Relaxed structures: amorphous In64Sn29Zr7 oxide

A learned potential made each cell by melting and quenching, and DFT then relaxed it at 0 K.

A cell of the glass, with its volume free (In24O64Sn11Zr3), relaxed in r2SCAN+rVV10:
102
Lattice="10.9798 0 0 0 10.9798 0 0 0 10.9798" pbc="T T T"
O 9.203 9.398 0.057
In 3.235 3.786 0.293
O 10.212 6.639 0.259
O 9.369 2.722 0.51
Sn 8.424 7.649 0.581
O 4.449 5.406 0.785
O 7.227 6.023 0.833
In 2.879 6.955 0.897
O 0.643 10.545 0.915
In 2.14 0.958 0.977
Sn 4.963 9.432 0.985
O 4.041 1.917 1.122
O 6.796 3.415 1.221
O 1.461 3.034 1.37
O 8.348 0.556 1.46
O 6.861 8.76 1.53
O 3.453 8.616 2.168
Zr 8.423 2.518 2.41
O 1.959 5.95 2.426
In 10.889 6.462 2.362
O 9.335 7.921 2.384
O 5.327 10.745 2.416
Zr 6.253 5.129 2.483
O 10.015 4.435 2.694
In 10.907 10.32 2.791
Sn 7.332 10.403 2.787
In 4.999 1.811 3.04
O 4.726 3.855 3.135
O 0.841 8.494 3.175
O 1.364 0.908 3.261
In 0.563 3.064 3.258
O 4.975 6.547 3.31
O 7.027 1.375 3.437
O 7.453 3.942 3.627
O 9.807 1.928 3.793
In 3.358 5.203 3.888
O 9.211 10.289 3.939
Sn 2.635 8.501 4.034
O 7.538 6.506 4.085
In 8.996 8.16 4.401
O 6.923 9.201 4.389
O 1.911 3.872 4.584
In 8.957 4.956 4.585
O 10.462 6.461 4.565
O 4.048 0.974 4.715
Sn 5.959 7.472 4.892
O 4.396 8.775 5.094
O 2.508 6.796 5.171
In 2.028 0.852 5.27
In 9.158 0.936 5.536
O 1.889 9.731 5.46
In 5.29 10.602 5.644
O 10.341 3.87 5.724
In 0.868 5.377 5.836
O 7.135 0.54 5.885
O 5.011 5.952 5.889
O 9.622 8.505 6.334
O 10.979 0.419 6.509
O 8.181 5.369 6.821
O 6.981 7.834 6.787
O 5.544 2.95 7.045
In 0.527 9.149 6.966
O 2.498 4.944 7.095
Sn 3.53 6.738 7.128
O 2.376 1.606 7.157
O 8.555 2.38 7.163
In 6.187 4.892 7.307
Sn 9.634 4.028 7.61
O 10.548 5.942 7.623
Sn 6.845 1.419 7.668
In 3.503 3.246 7.689
Zr 8.741 7.304 7.725
O 5.177 0.184 7.817
O 1.873 7.618 7.875
O 4.44 8.489 7.881
Sn 0.759 1.192 8.357
O 0.256 3.119 8.364
O 7.847 10.659 8.353
O 4.574 5.739 8.523
In 6.305 9.274 8.488
O 1.4 10.205 8.663
O 10.334 8.307 8.785
O 6.791 4.753 9.292
In 3.055 9.064 9.298
O 10.249 0.427 9.537
In 0.535 6.539 9.454
O 7.49 7.629 9.505
O 4.185 2.958 9.594
O 9.425 4.497 9.582
O 7.031 1.938 9.716
O 1.648 1.834 10.086
In 4.899 1.137 10.198
In 5.709 6.261 10.215
Sn 0.025 9.619 10.227
In 8.272 0.21 10.364
Sn 7.838 3.681 10.521
O 1.666 5.081 10.454
O 6.092 10.377 10.461
In 0.201 3.429 10.58
O 1.567 8.136 10.582
O 4.452 7.928 10.678
O 3.501 10.53 10.831

A cell of the glass, with its volume free (In24O62Sn11Zr2), relaxed in r2SCAN+rVV10:
99
Lattice="10.9821 0 0 0 10.9821 0 0 0 10.9821" pbc="T T T"
O 4.536 2.334 0.381
O 10.288 3.922 0.563
O 2.686 10.812 0.81
O 10.706 6.546 0.909
Sn 8.316 3.559 1.005
O 5.361 10.16 1
O 0.422 1.21 1.058
In 3.565 8.789 1.129
O 6.36 4.013 1.156
In 6.289 6.179 1.181
O 2.729 6.074 1.417
Sn 1.001 5.019 1.544
Sn 9.522 8.089 1.5
O 8.172 9.749 1.492
O 0.003 9.551 1.566
In 9.698 0.251 1.935
O 8.588 1.915 2.109
O 5.05 7.673 2.127
In 4.507 3.387 2.188
O 2.218 3.452 2.193
O 7.933 7.045 2.227
In 2.042 1.318 2.412
In 6.476 9.123 2.769
O 2.516 8.549 2.997
O 3.965 1.571 3.066
O 8.243 4.403 3.148
O 5.127 5.238 3.064
O 0.09 5.129 3.287
In 3.483 6.547 3.369
O 10.238 7.865 3.435
Sn 0.643 9.293 3.551
O 6.173 2.804 3.668
In 9.254 6.127 3.878
O 5.045 10.093 4.047
O 10.119 10.669 4.013
O 1.773 0.026 4.141
In 8.583 2.378 4.167
Sn 5.459 1.04 4.281
O 10.66 2.532 4.406
Sn 6.525 4.637 4.422
O 7.607 8.693 4.413
O 7.449 0.623 4.478
In 0.917 4.144 4.956
O 2.403 5.582 4.989
In 3.346 9.318 4.994
O 4.453 7.448 5.074
O 7.611 6.122 5.339
O 1.295 8.66 5.374
In 0.396 0.964 5.571
In 8.587 10.152 5.611
O 7.859 3.546 5.791
O 5.127 4.457 5.852
O 10.465 5.661 5.909
In 6.4 7.846 5.913
O 4.767 1.417 6.1
O 1.578 2.568 6.396
In 3.787 5.944 6.599
Sn 0.479 7.285 6.628
O 9.911 8.651 6.741
O 9.793 0.518 6.786
O 3.851 9.778 6.933
In 6.034 2.963 6.992
O 7.076 9.472 6.986
In 8.7 5.002 7.08
O 7.16 1.318 7.412
In 5.598 10.868 7.416
O 2.311 7.27 7.463
O 5.414 6.972 7.601
In 2.951 2.647 7.934
O 3.165 4.712 8.21
O 6.864 4.398 8.344
O 8.408 6.65 8.382
In 2.701 9.047 8.507
In 8.72 1.252 8.635
O 10.95 7.126 8.63
O 4.811 2.182 8.699
O 10.031 4.305 8.662
Sn 9.842 8.878 8.741
Sn 6.538 6.303 9.081
O 2.941 0.042 9.231
O 0.663 9.718 9.226
O 8.645 10.304 9.413
O 10.567 1.421 9.503
O 5.726 10.606 9.452
O 1.974 2.307 9.82
Sn 0.242 3.254 9.863
In 3.046 5.907 9.984
In 5.919 3.375 10.086
Zr 9.899 5.987 10.05
O 3.175 7.982 10.232
Sn 1.193 0.349 10.323
O 7.82 2.398 10.334
O 5.083 5.389 10.301
O 1.166 5.027 10.378
O 6.383 7.646 10.546
O 9.198 7.996 10.475
Zr 4.395 0.52 10.642
In 7.09 9.556 10.593
O 8.088 5.354 10.818

A cell of the glass, with its volume free (In24O64Sn11Zr3), relaxed in r2SCAN+rVV10:
102
Lattice="10.9368 0 0 0 10.9368 0 0 0 10.9368" pbc="T T T"
O 1.543 7.318 0.075
O 7.849 2.508 0.251
O 5.233 8.832 0.378
O 0.902 1.601 0.605
O 3.34 3.108 0.631
In 9.102 9.936 0.768
Sn 6.775 7.535 1.013
O 8.156 5.939 1.065
O 2.941 10.718 1.194
Sn 5.003 10.682 1.217
O 5.671 4.276 1.332
O 9.476 0.993 1.41
O 0.844 4.771 1.556
O 0.201 9.825 1.602
O 7.07 10.719 1.635
In 1.54 8.326 1.915
O 8.24 8.481 2.056
In 7.612 1.85 2.214
Sn 1.218 0.477 2.314
In 9.872 5.178 2.267
O 5.35 1.441 2.374
Sn 4.211 3.098 2.418
O 5.718 6.914 2.546
O 10.909 7.05 2.625
O 8.41 3.709 2.915
In 6.743 5.185 3.076
O 2.889 7.338 3.093
O 4.859 9.749 3.128
O 2.71 1.752 3.186
O 0.005 1.355 3.748
O 2.862 4.344 3.689
In 7.024 10.076 3.683
O 5.614 3.667 3.822
In 9.436 7.943 3.824
O 1.999 10.159 3.803
O 8.498 6.055 3.964
Sn 4.67 7.869 4.004
In 1.514 6.099 4.058
In 1.239 2.968 4.229
O 0.001 4.622 4.153
O 7.773 1.363 4.34
O 9.094 9.941 4.256
In 3.828 0.279 4.523
O 6.658 8.297 4.775
In 8.974 4.211 5.043
O 4.793 6.165 5.064
O 0.317 7.802 5.081
Sn 9.581 0.753 5.201
In 4.23 4.138 5.291
O 5.868 10.77 5.443
O 4.52 2.072 5.458
O 3.587 8.584 5.613
In 1.575 9.425 5.746
Sn 6.442 1.769 5.873
O 9.792 2.579 6.065
O 1.98 2.817 6.126
O 7.111 3.728 6.184
O 1.946 5.897 6.412
O 0.11 0.057 6.455
O 2.796 0.107 6.529
O 9.602 5.374 6.688
In 6.958 9.108 6.67
O 8.408 10.842 6.827
In 0.083 6.858 6.917
In 3.886 6.903 6.859
O 4.327 4.756 7.302
Sn 1.377 1.38 7.474
O 8.868 8.277 7.548
O 6.015 7.059 7.643
In 6.409 4.96 7.745
O 0.708 8.749 7.688
O 5.949 1.46 7.756
In 2.387 4.143 7.764
In 4.278 0.247 8.097
Zr 9.724 3.999 8.208
Zr 9.78 10.223 8.241
O 0.6 3.219 8.31
O 5.743 9.671 8.275
O 2.983 2.077 8.575
O 3.514 7.718 8.749
O 8.666 2.496 8.777
O 0.12 0.712 8.999
O 8.146 5.427 9.006
O 10.746 6.13 9.013
Sn 9.003 7.265 9.277
O 2.667 10.5 9.309
O 5.944 3.751 9.423
Sn 5.396 8.047 9.383
In 1.768 8.687 9.488
In 6.889 1.526 9.561
O 2.538 5.027 9.646
O 8.646 0.114 9.846
O 10.112 8.836 9.971
O 7.468 8.188 10.148
O 5.051 0.768 10.381
O 10.154 3.988 10.435
O 5.635 6.349 10.518
In 2.751 1.314 10.563
Zr 9.979 1.852 10.581
In 4.376 4.617 10.557
Sn 0.869 5.366 10.652
In 7.384 4.46 10.8

A cell of the glass, with its volume free (In24O62Sn11Zr2), relaxed in r2SCAN+rVV10:
99
Lattice="10.8758 0 0 0 10.8758 0 0 0 10.8758" pbc="T T T"
O 4.185 7.189 0.037
O 7.61 2.67 0.11
O 1.222 9.034 0.081
O 3.99 9.922 0.233
Sn 0.365 2.411 0.537
O 8.954 10.439 0.804
O 6.318 0.494 0.933
O 5.14 4.253 0.924
In 5.818 6.257 0.948
In 2.286 7.257 0.931
O 3.88 1.777 1.145
Sn 10.271 9.006 1.192
Sn 8.542 3.768 1.609
In 3.279 3.727 1.718
Sn 4.533 0.063 1.921
O 9.766 2.155 1.978
O 7.522 5.52 1.995
O 1.376 2.949 2.131
O 2.353 5.545 2.145
O 0.54 7.81 2.313
O 8.625 8.258 2.323
In 7.521 10.064 2.302
O 3.145 8.269 2.655
O 5.612 9.397 2.7
O 9.842 5.022 2.778
O 10.872 10.38 2.903
O 7.272 2.94 2.986
O 5.196 6.232 3.03
O 2.951 0.075 3.309
Sn 1.659 9.336 3.331
Sn 8.669 6.588 3.399
In 0.906 4.62 3.48
In 5.895 4.396 3.617
O 3.942 3.562 3.742
In 10.48 1.505 3.846
O 5.41 0.943 3.883
O 8.361 0.07 4.021
In 3.474 6.643 4.008
Sn 7.207 1.645 4.676
In 3.358 1.836 4.75
O 1.285 2.725 4.659
In 5.155 9.827 4.719
O 1.778 5.926 4.828
O 7.347 5.882 4.798
O 9.639 7.596 4.885
In 9.88 9.646 5.121
O 9.019 2.518 5.19
O 1.16 8.917 5.216
O 6.392 3.343 5.449
O 4.07 8.174 5.447
O 10.353 4.921 5.508
O 6.784 8.827 5.508
O 10.783 0.542 5.696
In 8.386 4.404 5.885
O 3.797 0.076 6.036
In 0.318 6.762 6.049
In 5.919 7.097 6.343
O 6.583 0.612 6.443
In 0.37 3.263 6.442
O 4.465 5.579 6.373
In 2.658 9.271 6.727
O 3.944 2.446 6.894
In 5.434 3.909 7.254
O 9.566 9.576 7.301
In 7.541 9.701 7.255
O 1.853 7.408 7.38
O 7.353 4.638 7.647
O 1.276 1.878 7.705
O 1.745 4.605 7.654
Zr 4.951 0.71 7.769
O 7.395 7.654 7.795
In 10.607 0.481 7.901
O 9.912 3.72 8.036
Sn 3.215 6.074 8.139
O 10.113 6.555 8.254
O 4.736 7.373 8.27
O 1.259 9.923 8.287
O 3.94 9.862 8.428
Sn 2.695 2.969 8.584
O 8.902 1.332 8.807
O 6.206 2.335 8.771
O 4.125 4.414 8.931
O 6.396 10.257 9.006
Zr 8.221 3.428 9.101
In 0.498 8.116 9.06
In 0.282 4.946 9.321
O 3.735 1.441 9.387
Sn 8.256 6.969 9.402
O 1.737 6.442 9.823
Sn 5.068 8.681 9.803
In 2.379 10.678 9.996
O 7.824 5.217 10.149
In 7.776 0.471 10.282
O 1.698 3.519 10.271
O 0.58 0.785 10.375
O 9.689 7.988 10.39
O 6.761 7.837 10.617
In 5.451 2.464 10.789
O 9.924 3.854 10.786

A cell of the glass, with its volume free (In24O62Sn10Zr3), relaxed in r2SCAN+rVV10:
99
Lattice="10.9836 0 0 0 10.9836 0 0 0 10.9836" pbc="T T T"
In 2.085 0.629 0.237
In 10.95 3.069 0.231
O 6.928 10.974 0.178
O 8.768 2.732 0.385
O 4.224 1.316 0.53
Zr 0.175 6.996 0.743
O 4.537 6.987 0.828
In 8.946 0.64 0.934
Sn 3.385 8.72 0.907
O 0.107 1.007 1.229
O 4.158 4.339 1.161
In 8.126 4.484 1.394
Sn 6.276 7.754 1.62
O 2.26 10.142 1.735
In 4.849 2.606 2.012
O 9.788 5.759 1.999
O 2.062 7.438 2.045
O 10.387 8.282 2.153
O 5.025 9.213 2.151
In 3.301 5.779 2.338
O 10.636 3.202 2.452
O 7.224 6.189 2.451
O 6.766 3.455 2.649
O 7.617 8.781 2.77
O 8.204 0.663 2.887
In 1.114 9.01 3.209
O 5.028 0.952 3.255
In 6.464 10.474 3.273
In 0.505 1.472 3.36
O 1.812 4.898 3.411
Zr 8.946 7.325 3.419
Sn 10.754 4.713 3.702
O 4.645 6.698 3.662
O 4.373 3.657 3.976
In 6.053 5.159 3.972
In 8.043 2.398 4.092
O 0.214 10.573 4.101
O 2.384 2.005 4.158
O 8.793 4.354 4.373
O 10.605 6.548 4.414
O 9.858 1.715 4.966
Sn 4.472 1.779 4.992
O 7.676 6.675 5.025
Sn 2.526 3.933 5.078
O 1.767 8.27 5.066
O 9.391 8.591 5.218
O 7.194 10.231 5.324
In 9.468 10.662 5.296
O 6.486 1.956 5.424
O 0.532 3.917 5.412
In 3.614 7.5 5.367
O 6.237 4.587 5.9
O 4.494 0.121 6.087
O 3.306 5.539 6.057
In 0.043 7.566 6.242
In 7.37 8.336 6.236
Zr 8.212 5.037 6.356
O 3.334 2.704 6.526
O 5.313 7.787 6.514
In 10.699 2.642 6.858
In 6.747 0.652 7.006
O 0.782 0.855 7.123
O 8.717 3.236 7.116
In 2.753 0.228 7.179
O 9.817 6.047 7.236
O 8.848 0.089 7.347
In 4.989 5.358 7.376
O 2.944 9.138 7.596
O 10.885 9.186 7.727
O 7.1 5.507 8.046
O 1.284 6.841 7.98
O 1 3.899 8.096
O 7.839 8.097 8.271
In 4.788 8.602 8.447
O 6.078 10.237 8.5
Sn 10.494 0.067 8.607
In 2.771 2.979 8.772
Sn 1.47 8.65 8.85
O 3.645 1.047 8.878
O 6.582 1.785 8.873
O 4.497 4.017 8.926
Sn 0.069 5.494 8.857
O 4.543 6.685 8.98
O 10.19 1.994 9.166
In 8.258 2.937 9.204
Sn 8.076 6.447 9.519
O 9.304 4.74 9.603
O 1.284 10.559 9.567
In 7.745 9.59 9.729
Sn 5.292 0.565 10.012
O 10.014 7.181 10.068
O 4.219 9.641 10.308
O 9.524 10.394 10.282
In 4.914 5.298 10.475
O 1.854 2.568 10.61
O 1.791 7.96 10.663
O 6.989 5.138 10.756
O 0.668 5.159 10.879
O 7.259 7.86 10.858

A cell of the glass, with its volume free (In24O64Sn11Zr3), relaxed in r2SCAN+rVV10:
102
Lattice="10.9299 0 0 0 10.9299 0 0 0 10.9299" pbc="T T T"
Sn 0.78 1.402 0.113
Zr 9.364 10.037 0.161
In 7.991 3.717 0.27
Sn 8.517 6.835 0.274
Sn 5.076 5.559 0.388
In 1.157 7.986 0.38
O 1.446 5.978 0.501
In 6.351 9.537 0.743
O 0.719 3.298 0.803
O 7.733 0.168 1.023
O 3.609 4.265 1.136
O 2.842 8.88 1.217
O 4.791 1.643 1.41
Zr 3.552 10.832 1.361
O 6.215 4.189 1.483
O 8.156 8.591 1.458
O 8.691 2.8 1.898
O 5.379 6.934 1.884
O 1.699 0.847 1.953
Sn 1.775 4.676 2.001
O 10.121 10.882 2.033
O 8.351 6.094 2.243
O 5.225 9.852 2.443
O 0.262 8.378 2.499
Sn 8.587 0.986 2.774
Sn 5.724 2.769 2.83
O 0.053 5.387 2.879
Sn 0.895 10.211 2.931
In 3.9 8.049 3.038
In 9.279 4.327 3.243
O 2.626 6.292 3.155
In 8.812 8.143 3.276
In 6.435 5.817 3.392
O 2.852 10.076 3.476
O 6.769 1.273 3.659
O 1.919 3.556 3.679
O 7.155 3.91 3.934
In 0.806 6.994 4.072
O 8.319 10.176 4.071
O 9.64 2.263 4.191
O 4.462 3.069 4.307
In 6.183 10.289 4.419
O 7.277 7.33 4.582
O 0.394 0.011 4.707
In 0.912 2.064 4.678
O 4.82 6.022 4.744
In 3.08 4.89 4.898
O 9.969 7.862 4.923
O 4.756 8.837 4.942
O 9.135 4.959 5.355
O 1.959 8.295 5.438
In 3.024 10.118 5.663
In 8.25 2.851 5.755
O 1.241 5.791 5.758
O 2.689 1.331 5.856
In 9.713 10.133 5.861
O 5.208 0.366 6.045
Sn 8.55 6.838 6.12
Sn 4.634 2.33 6.184
In 5.289 7.316 6.32
O 0.544 2.907 6.503
O 8.129 8.846 6.596
O 8.903 0.969 6.711
O 6.412 3.094 6.718
O 3.456 3.956 6.753
In 10.64 4.697 6.917
O 0.184 9.255 7.14
O 6.927 6.211 7.24
Sn 1.179 7.412 7.189
O 10.028 6.671 7.444
O 3.473 7.002 7.424
In 2.067 2.278 7.762
O 8.967 3.534 7.787
O 5.596 8.842 7.918
O 3.04 10.101 7.856
In 4.94 0.051 8.336
O 4.168 1.933 8.265
O 1.186 5.602 8.342
In 6.883 4.39 8.352
Sn 7.546 9.33 8.375
In 3.314 5.209 8.543
O 6.964 0.282 8.694
Zr 8.766 1.488 8.728
In 0.977 10.177 8.752
O 0.613 1.286 8.883
O 9.286 10.286 9.032
In 3.806 8.411 9.144
O 1.662 8.198 9.184
O 2.252 3.559 9.467
O 7.315 2.714 9.597
O 5.014 4.291 9.572
In 0.507 4.724 10.119
O 3.937 6.642 10.134
O 7.503 8.509 10.149
O 6.984 5.742 10.449
O 4.696 10.016 10.433
In 3.957 2.7 10.528
O 2.775 0.972 10.628
O 9.698 1.397 10.605
O 9.471 5.097 10.608
O 10.063 8.011 10.759
O 0.543 10.219 10.867
